Relaxed structures from a DFT study of a neutral P atom on Si's site in H-covered 3C-SiC(001)-2×1

They can include metastable forms and reference structures, such as a clean host or a free molecule. Learned potentials proposed many of the starting structures, and made any amorphous part.

A slab (C112H31PSi111), relaxed in r2SCAN+rVV10 with the first 48 atoms held:
255
Lattice="12.311 0 0 0 12.311 0 0 0 30" pbc="T T F"
H 0.355 1.539 6
H 2.723 1.539 6
H 6.511 1.539 6
H 8.878 1.539 6
H 0.355 4.617 6
H 2.723 4.617 6
H 6.511 4.617 6
H 8.878 4.617 6
H 0.355 7.694 6
H 2.723 7.694 6
H 6.511 7.694 6
H 8.878 7.694 6
H 0.355 10.772 6
H 2.723 10.772 6
H 6.511 10.772 6
H 8.878 10.772 6
C 0.739 1.539 7.01
C 2.339 1.539 7.01
C 6.894 1.539 7.01
C 8.494 1.539 7.01
C 0.739 4.617 7.01
C 2.339 4.617 7.01
C 6.894 4.617 7.01
C 8.494 4.617 7.01
C 0.739 7.694 7.01
C 2.339 7.694 7.01
C 6.894 7.694 7.01
C 8.494 7.694 7.01
C 0.739 10.772 7.01
C 2.339 10.772 7.01
C 6.894 10.772 7.01
C 8.494 10.772 7.01
Si 0 0 7.913
Si 3.078 0 7.913
Si 6.156 0 7.913
Si 9.233 0 7.913
Si 0 3.078 7.913
Si 3.078 3.078 7.913
Si 6.156 3.078 7.913
Si 9.233 3.078 7.913
Si 0 6.156 7.913
Si 3.078 6.156 7.913
Si 6.156 6.156 7.913
Si 9.233 6.156 7.913
Si 0 9.233 7.913
Si 3.078 9.233 7.913
Si 6.156 9.233 7.913
Si 9.233 9.233 7.913
C 4.617 0 8.925
C 10.772 0 8.925
C 4.617 3.078 8.925
C 10.772 3.078 8.925
C 4.617 6.156 8.925
C 10.772 6.156 8.925
C 4.617 9.233 8.925
C 10.772 9.233 8.925
C 1.539 0 9.146
C 7.694 0 9.146
C 1.539 3.078 9.146
C 7.694 3.078 9.146
C 1.539 6.156 9.146
C 7.694 6.156 9.146
C 1.539 9.233 9.146
C 7.694 9.233 9.146
Si 4.617 1.539 10.098
Si 10.772 1.539 10.098
Si 4.616 4.617 10.098
Si 10.772 4.617 10.098
Si 4.616 7.695 10.098
Si 10.772 7.695 10.098
Si 4.617 10.772 10.098
Si 10.772 10.772 10.098
Si 1.539 1.539 10.155
Si 7.694 1.539 10.156
Si 1.539 4.617 10.155
Si 7.694 4.617 10.156
Si 1.539 7.695 10.155
Si 7.694 7.694 10.156
Si 1.539 10.772 10.155
Si 7.694 10.772 10.156
C 3.108 1.539 11.211
C 6.125 1.539 11.211
C 9.264 1.539 11.211
C 12.282 1.539 11.211
C 3.108 4.617 11.211
C 6.125 4.616 11.211
C 9.263 4.617 11.211
C 12.281 4.616 11.211
C 3.108 7.695 11.211
C 6.125 7.695 11.211
C 9.264 7.695 11.211
C 12.281 7.695 11.211
C 3.108 10.772 11.211
C 6.125 10.772 11.211
C 9.264 10.772 11.211
C 12.282 10.773 11.211
Si 3.099 0 12.299
Si 6.134 0 12.299
Si 9.255 0 12.299
Si 12.291 0 12.299
Si 3.099 3.077 12.299
Si 6.134 3.077 12.299
Si 9.255 3.077 12.299
Si 12.29 3.077 12.298
Si 3.099 6.156 12.298
Si 6.134 6.156 12.298
Si 9.255 6.156 12.298
Si 12.29 6.156 12.298
Si 3.099 9.234 12.299
Si 6.134 9.234 12.299
Si 9.255 9.234 12.298
Si 12.29 9.234 12.298
C 1.54 0 13.372
C 4.616 0 13.404
C 7.694 0 13.37
C 10.774 0 13.404
C 1.539 3.077 13.371
C 4.616 3.077 13.404
C 7.694 3.077 13.37
C 10.773 3.077 13.403
C 1.539 6.156 13.37
C 4.616 6.156 13.404
C 7.694 6.156 13.369
C 10.773 6.156 13.403
C 1.539 9.234 13.371
C 4.616 9.234 13.404
C 7.694 9.234 13.37
C 10.773 9.234 13.403
Si 1.539 1.539 14.473
Si 4.616 1.539 14.482
Si 7.694 1.539 14.47
Si 10.773 1.538 14.481
Si 1.539 4.616 14.471
Si 4.616 4.616 14.48
Si 7.695 4.616 14.469
Si 10.773 4.616 14.48
Si 1.539 7.695 14.471
Si 4.616 7.695 14.48
Si 7.694 7.695 14.469
Si 10.773 7.695 14.48
Si 1.539 10.772 14.473
Si 4.616 10.772 14.482
Si 7.694 10.773 14.47
Si 10.773 10.773 14.481
C 3.081 1.54 15.567
C 6.153 1.538 15.564
C 9.237 1.538 15.563
C 12.309 1.539 15.566
C 3.08 4.616 15.564
C 6.152 4.616 15.562
C 9.237 4.615 15.561
C 12.309 4.617 15.565
C 3.08 7.695 15.564
C 6.152 7.695 15.562
C 9.237 7.696 15.561
C 12.309 7.694 15.565
C 3.081 10.771 15.567
C 6.153 10.773 15.564
C 9.237 10.774 15.563
C 12.309 10.772 15.566
Si 9.246 3.076 16.649
Si 6.143 6.156 16.647
Si 9.247 6.156 16.645
Si 9.246 9.235 16.649
Si 3.089 0 16.655
Si 6.144 0 16.654
Si 9.244 0 16.653
Si 12.299 0 16.655
Si 3.09 3.08 16.656
Si 6.145 3.078 16.651
Si 12.3 3.079 16.655
Si 3.087 6.156 16.651
Si 12.3 6.156 16.654
Si 3.09 9.231 16.656
Si 6.145 9.233 16.651
Si 12.3 9.232 16.655
C 1.538 0 17.717
C 7.693 0 17.718
C 1.54 3.079 17.718
C 7.697 3.075 17.708
C 1.539 6.156 17.716
C 7.697 6.156 17.7
C 1.54 9.232 17.718
C 7.697 9.236 17.708
C 4.617 0 17.77
C 10.77 0 17.769
C 4.62 3.081 17.773
C 10.77 3.079 17.769
C 4.614 6.156 17.763
C 10.77 6.156 17.766
C 4.62 9.23 17.772
C 10.77 9.232 17.769
Si 1.538 1.539 18.785
Si 7.694 1.542 18.783
Si 1.539 4.618 18.787
Si 7.694 4.621 18.765
Si 1.539 7.693 18.787
Si 7.694 7.69 18.765
Si 1.538 10.772 18.785
Si 7.694 10.769 18.783
Si 4.616 1.541 18.879
Si 10.77 1.54 18.879
Si 4.616 4.625 18.879
Si 10.768 4.62 18.879
Si 4.616 7.686 18.879
Si 10.768 7.691 18.879
Si 4.616 10.77 18.879
Si 10.77 10.771 18.879
C 0.018 1.539 19.92
C 3.057 1.539 19.92
C 6.174 1.548 19.921
C 9.211 1.541 19.921
C 0.017 4.618 19.919
C 3.058 4.62 19.926
C 6.196 4.647 19.902
C 9.199 4.618 19.916
C 0.017 7.694 19.919
C 3.058 7.691 19.926
C 6.196 7.664 19.901
C 9.199 7.693 19.916
C 0.018 10.772 19.92
C 3.057 10.772 19.92
C 6.174 10.763 19.921
C 9.211 10.77 19.921
Si 8.801 6.156 20.906
Si 0.347 0 20.957
Si 2.729 0 20.958
Si 6.502 0 20.957
Si 8.882 0 20.957
Si 0.347 3.079 20.957
Si 2.729 3.078 20.959
Si 6.499 3.096 20.958
Si 8.878 3.08 20.959
Si 0.339 6.156 20.961
Si 2.734 6.156 20.973
P 6.44 6.155 21.019
Si 0.347 9.233 20.957
Si 2.729 9.233 20.959
Si 6.499 9.215 20.958
Si 8.878 9.231 20.959
H 11.892 6.156 22.242
H 3.44 0 22.261
H 5.789 0 22.259
H 9.593 0 22.261
H 11.945 0 22.26
H 3.436 3.073 22.264
H 5.775 3.124 22.253
H 9.596 3.088 22.258
H 11.945 3.078 22.26
H 3.449 6.156 22.274
H 9.366 6.156 22.28
H 3.437 9.238 22.264
H 5.775 9.187 22.253
H 9.597 9.223 22.259
H 11.945 9.233 22.26
